Relaxed structures from a DFT study of a Ge dangling bond (backed by two Si and one Ge) near the interface of SiO2 on relaxed Si0.25Ge0.75(001)

They can include metastable forms and reference structures, such as a clean host or a free molecule. Learned potentials proposed many of the starting structures, and made any amorphous part.

A periodic cell (Ge140H7O144Si132, charge -1), relaxed in HSE06:
423
Lattice="11.2212 11.2212 0 -11.2212 11.2212 0 0.0683 0.5976 30.4881" pbc="T T T"
O -0.653 5.574 0.109
O -0.654 16.8 0.112
O -0.079 0.311 0.363
O -0.081 11.532 0.362
Ge 1.673 7.418 0.491
O -5.833 9.291 0.458
O 5.385 9.29 0.461
O -7.63 11.109 0.456
O 3.59 11.109 0.456
Ge -4.54 12.393 0.5
Ge 6.681 12.391 0.499
Ge 1.672 18.64 0.492
Si 4.802 4.821 0.726
Si -4.53 6.378 0.742
Si 4.801 16.043 0.725
Si -4.53 17.599 0.744
Si 0.98 1.478 0.805
Si -1.132 10.366 0.83
Si 10.09 10.368 0.83
Si 0.977 12.699 0.802
Si -1.579 4.497 0.896
Si -1.58 15.721 0.897
Si -5.333 8.369 1.723
Si 5.888 8.369 1.725
Si -8.454 11.593 1.82
Si 2.764 11.594 1.819
Ge 2.908 5.81 1.876
Ge -5.548 14.153 1.931
Ge 5.672 14.152 1.929
Ge 2.908 17.031 1.875
Ge 0.102 8.639 1.966
Ge -2.874 11.409 2.03
Ge 8.347 11.409 2.03
Ge 0.102 19.861 1.967
Ge -0.156 3.037 2.101
Ge -0.157 14.259 2.099
Ge -2.899 5.749 2.332
Ge -2.899 16.971 2.334
Ge 1.461 4.402 3.336
Ge -6.929 7.271 3.28
Ge 4.292 7.271 3.282
Ge -4.161 9.818 3.323
Ge 7.061 9.818 3.323
Ge -9.636 10.024 3.315
Ge 1.585 10.024 3.314
Ge -7.053 12.831 3.329
Ge 4.168 12.831 3.328
Ge 1.461 15.623 3.335
Ge -1.359 7.276 3.43
Ge -1.359 18.498 3.431
Ge -1.511 1.606 3.51
Ge -1.51 12.827 3.51
Ge -4.204 15.41 3.587
Ge 7.017 15.41 3.586
Ge 0.041 0.143 4.74
Ge -5.628 11.31 4.683
Ge 5.592 11.31 4.682
Ge 0.041 11.364 4.739
Si 2.83 3.008 4.766
Ge -5.649 5.755 4.781
Ge 0.034 5.785 4.778
Ge 5.572 5.755 4.783
Si -8.308 8.623 4.753
Si -2.743 8.613 4.837
Si 2.913 8.624 4.752
Si 8.478 8.613 4.837
Si 2.829 14.229 4.765
Ge 0.034 17.005 4.779
Si -2.782 2.94 4.991
Si -2.781 14.162 4.992
Ge 1.436 1.595 6.137
Ge -4.16 7.166 6.149
Ge 1.475 7.225 6.128
Ge 1.436 12.817 6.137
Ge 1.475 18.445 6.129
Si -1.36 4.382 6.199
Si 4.181 4.372 6.168
Si -6.987 9.978 6.151
Si -1.358 9.988 6.165
Si 4.234 9.978 6.151
Si 9.863 9.986 6.166
Ge -4.223 12.708 6.191
Ge 6.997 12.707 6.191
Si -1.359 15.603 6.201
Si 4.18 15.593 6.167
Ge -4.159 18.387 6.15
Ge -5.589 8.598 7.542
Ge 5.631 8.599 7.542
Ge -8.371 11.378 7.548
Ge 2.85 11.378 7.549
Ge 0.028 2.987 7.572
Ge -2.759 5.763 7.582
Ge 2.827 5.774 7.567
Ge 0.027 8.602 7.563
Ge -2.75 11.346 7.582
Ge 8.469 11.344 7.582
Ge -5.63 14.19 7.552
Ge 0.03 14.207 7.574
Ge 5.589 14.189 7.552
Ge -2.759 16.984 7.583
Ge 2.825 16.993 7.568
Ge 0.026 19.82 7.564
Ge -1.382 1.58 8.993
Ge 1.442 4.361 9.004
Ge -6.999 7.202 8.976
Ge -1.392 7.203 9.007
Ge 4.224 7.201 8.978
Ge 7.058 9.95 8.999
Ge -9.765 9.974 9.002
Ge -4.163 9.952 8.996
Ge 1.455 9.976 9.004
Ge -7.017 12.807 9.011
Ge -1.382 12.803 8.997
Ge 4.202 12.809 9.012
Ge -4.167 15.553 8.989
Ge 1.441 15.582 9.008
Ge 7.051 15.554 8.987
Ge -1.39 18.42 9.009
Ge -0.002 5.746 10.402
Si -2.789 8.591 10.403
Si 2.856 8.588 10.397
Ge -5.576 11.384 10.4
Ge 0.029 11.385 10.418
Ge 5.642 11.383 10.4
Si -8.379 14.219 10.407
Si -2.75 14.193 10.396
Si 2.84 14.217 10.411
Si 8.467 14.189 10.39
Ge -5.607 16.98 10.379
Ge -0.004 16.962 10.409
Ge 5.61 16.979 10.378
Si -2.791 19.806 10.404
Si 2.855 19.805 10.397
Ge 0.026 22.601 10.414
Si -6.979 9.966 11.745
Si -1.416 9.973 11.738
Si -1.411 21.183 11.736
Si -1.399 4.333 11.773
Ge -4.197 7.186 11.775
Ge 1.453 7.158 11.762
Si 4.24 9.969 11.752
Ge -9.761 12.832 11.801
Ge -4.139 12.82 11.796
Ge 1.451 12.843 11.813
Ge 7.081 12.819 11.796
Si -7.004 15.591 11.764
Si -1.4 15.554 11.787
Si 4.209 15.598 11.766
Ge -4.189 18.396 11.783
Ge 1.453 18.377 11.763
Ge -2.798 5.725 13.144
Ge -0.039 8.556 13.084
Ge -8.309 11.383 13.147
Ge -0.049 19.758 13.09
Ge 0.017 3.013 13.22
Ge 2.833 5.718 13.207
Ge -5.64 8.582 13.196
Ge 5.582 8.578 13.19
Ge -2.725 11.377 13.193
Ge 2.909 11.392 13.151
Ge 8.486 11.358 13.184
Ge 0.014 14.238 13.245
Ge -5.557 14.289 13.166
Ge 5.649 14.28 13.161
Ge -2.797 16.943 13.166
Ge 2.816 16.929 13.215
Ge 1.389 9.97 14.42
Ge 1.398 21.171 14.405
Ge -1.386 7.098 14.543
Ge 4.136 7.198 14.641
Ge -4.133 9.929 14.576
Ge 7.09 9.912 14.581
Ge -6.876 12.826 14.567
Ge 4.33 12.84 14.586
Ge 9.845 12.814 14.632
Ge -1.367 18.295 14.572
Ge 4.122 18.422 14.633
Ge 1.453 4.343 14.723
Ge -1.413 12.854 14.666
Ge -4.198 15.654 14.709
Ge 6.998 15.682 14.68
Ge 1.414 15.602 14.757
Si -2.711 8.531 15.928
Si 2.655 8.61 15.92
Ge 0.082 11.368 15.94
Si -2.713 19.733 15.929
Si 2.639 19.816 15.93
Ge 0.095 22.554 15.934
Ge -5.456 11.383 15.998
Ge 5.756 11.369 15.987
Si -8.324 14.093 16.032
Si 2.868 14.112 16.039
Si 8.429 14.237 15.981
Ge 0.015 5.823 16.121
Ge 5.577 5.921 16.13
Si -2.717 14.324 16.083
Ge 5.56 17.15 16.134
Ge -0.08 16.97 16.222
Ge -7.45 10.376 17.015
Ge 3.761 10.393 17.025
Si -0.906 9.526 17.095
Si -9.172 12.086 17.104
Si 2.035 12.107 17.119
Si -0.907 20.722 17.092
Si 0.799 19.016 17.243
Si 0.822 7.84 17.25
Si -3.989 12.809 17.325
Si 7.216 12.774 17.335
Si -4.156 7.385 17.419
Si -6.946 15.522 17.367
Si 4.265 15.522 17.375
Si -4.136 18.573 17.43
Ge -1.308 4.204 17.472
Ge -1.023 15.122 17.676
H -0.287 3.164 17.956
O -2.833 12.121 18.3
O 8.415 12.143 18.297
O -3.466 6.271 18.373
O -3.452 17.452 18.359
O 3.298 5.073 18.484
O -4.717 8.542 18.457
O 6.513 8.514 18.462
H -7.259 10.028 18.49
H 3.971 10.024 18.491
Si -5.677 13.889 18.527
Si 5.546 13.893 18.524
O 3.327 16.303 18.515
O -1.328 9.957 18.631
O -1.318 21.185 18.624
O -9.372 12.049 18.763
O 1.865 12.043 18.78
O 1.011 7.704 18.901
O -6.871 12.826 18.928
O 4.368 12.828 18.947
O 0.999 18.928 18.899
Si -2.286 16.627 19.143
Si -2.332 5.491 19.212
Si -2.213 11.089 19.371
Si 9.015 11.087 19.365
O 0.907 5.221 19.653
Si -8.291 12.812 19.695
Si 2.941 12.815 19.707
O 0.93 16.454 19.684
Si 2.398 4.628 19.752
O -1.272 6.59 19.779
Si 2.409 15.853 19.772
O -1.28 17.78 19.761
O 2.293 3.049 19.861
Si 6.672 9.145 19.942
Si -4.555 9.155 19.947
O 2.313 14.273 19.868
O -5.065 14.384 19.941
O 6.197 14.401 19.919
Si 0.328 6.699 19.967
O 7.721 10.367 20.024
Si 0.308 17.921 19.963
O -3.494 10.36 20.051
O -3.063 4.805 20.493
O -5.998 9.69 20.483
O 5.228 9.686 20.477
O -1.25 11.833 20.465
O 9.972 11.832 20.465
O -3.065 16.003 20.458
O -4.075 8 20.995
O 7.16 8.015 21.009
Si -4.499 15.48 20.962
Si 6.715 15.478 20.979
O 3.007 5.138 21.145
O -5.614 16.654 21.051
O 5.609 16.652 21.067
O -8.023 12.21 21.154
O 3.216 12.218 21.168
O 3.019 16.341 21.176
O 3.991 7.518 21.279
O 3.991 18.736 21.277
O 0.666 7.147 21.478
O 0.646 18.388 21.475
Si 4.246 5.981 21.699
Si -6.784 8.999 21.726
Si 4.44 9.002 21.724
Si 4.246 17.204 21.715
Si -0.639 11.478 21.93
Si 10.576 11.472 21.932
O -8.074 9.837 22.195
O 3.148 9.84 22.188
O -1.124 9.963 22.176
O -10.256 11.461 22.17
O 0.972 11.475 22.165
O -1.147 21.183 22.176
Si -8.648 11.35 22.355
Si 2.578 11.354 22.358
O -4.355 14.727 22.377
O 6.868 14.707 22.378
Si -4.275 8.002 22.602
Si 6.945 8.008 22.611
O -5.668 8.799 22.912
O 5.552 8.81 22.913
O -1.287 12.468 23.024
O 9.934 12.472 23.021
Si 0.509 6.902 23.061
Si 0.503 18.13 23.053
O -4.309 6.494 23.164
O -4.328 17.721 23.17
O 4.219 5.827 23.309
O 4.234 17.068 23.327
O -0.198 5.488 23.385
O -3.06 8.698 23.352
O 8.156 8.692 23.38
O -0.197 16.714 23.382
Si -1.54 9.15 23.489
Si -1.545 20.37 23.497
O -0.466 7.994 23.716
O -0.465 19.221 23.725
O 1.93 6.993 23.806
O -8.111 11.881 23.789
O 3.11 11.875 23.798
O 1.93 18.217 23.794
Si -4.635 14.279 23.889
Si 6.588 14.268 23.897
O -5.999 13.436 24.047
O 5.219 13.437 24.052
Si -1.867 13.183 24.346
O 7.742 13.235 24.343
Si 9.351 13.18 24.345
O -3.474 13.253 24.339
O -1.343 3.459 24.369
O -1.315 14.674 24.381
Si 3.214 6.304 24.482
Si 3.207 17.533 24.487
Si -1.079 5.001 24.648
Si -1.074 16.223 24.643
Si -4.046 5.924 24.657
Si -4.049 17.144 24.657
O -2.448 5.835 24.843
O -1.549 10.058 24.788
O -4.66 15.644 24.783
O 6.574 15.64 24.779
O -2.451 17.044 24.831
O -1.544 21.293 24.785
Si -7.121 12.604 24.851
Si 4.098 12.602 24.857
O 2.803 16.237 25.347
O 2.811 5.016 25.352
O 3.94 7.386 25.433
O 3.923 18.613 25.449
O -4.703 6.981 25.706
O 6.531 6.982 25.718
O -1.41 12.432 25.707
O 9.823 12.442 25.707
O -8.003 13.668 25.676
O 3.217 13.669 25.679
O -6.461 11.579 25.937
O 4.761 11.58 25.942
O -0.246 5.164 26.014
Si -0.994 10.904 25.999
Si 10.234 10.911 26
O -0.247 16.403 26.012
O 0.618 10.772 26.111
O 0.625 21.996 26.112
Si 3.233 3.876 26.401
Si -6.033 7.595 26.435
Si 5.193 7.591 26.433
Si 3.23 15.101 26.399
O -5.994 9.161 26.859
O 5.222 9.158 26.861
O -6.56 15.412 27.081
O 4.659 15.424 27.074
Si -6.705 10.586 27.207
Si 4.513 10.583 27.209
O -1.635 10.3 27.357
O 9.591 10.307 27.357
O -8.31 10.434 27.37
O 2.907 10.435 27.367
Si -9.79 11.026 27.496
Si 1.427 11.027 27.493
O 2.193 3.836 27.611
Si -0.487 5.081 27.598
O 2.195 15.059 27.612
Si -0.487 16.309 27.595
O 5.004 6.715 27.782
O -9.889 12.599 27.8
O 1.328 12.6 27.794
O 5.011 17.942 27.786
O -1.988 5.583 27.958
O -1.988 16.809 27.958
O -0.271 3.558 28.144
O -0.272 14.783 28.134
Si -5.98 16.393 28.219
Si 5.242 16.396 28.218
O 0.585 6.09 28.285
O -4.418 15.992 28.343
O 6.803 15.99 28.342
O 0.586 17.312 28.288
Si 1.183 2.864 28.38
Si 1.18 14.087 28.375
O -6.178 11.161 28.648
Si -0.913 9.754 28.694
O 0.643 10.233 28.667
O 5.04 11.158 28.65
Si -0.911 20.977 28.694
O 0.647 21.453 28.668
O -0.867 8.157 28.86
O -0.868 19.38 28.859
Si -3.148 5.438 29.071
Si -3.148 16.662 29.071
Si 0.181 7.082 29.503
Si 0.18 18.306 29.504
O -3.685 6.833 29.744
H -3.788 13.545 29.741
H 7.431 13.543 29.74
O -6.695 16.205 29.655
O 4.525 16.205 29.653
O -3.686 18.057 29.746
O 1.564 2.83 29.941
O -1.717 10.383 29.937
O 9.507 10.386 29.936
O 1.558 14.05 29.937
O -2.551 4.482 30.255
Si -6.113 11.33 30.286
Si 5.107 11.329 30.287
O -2.55 15.706 30.254
H 2.745 9.032 30.436
H 2.746 20.254 30.438
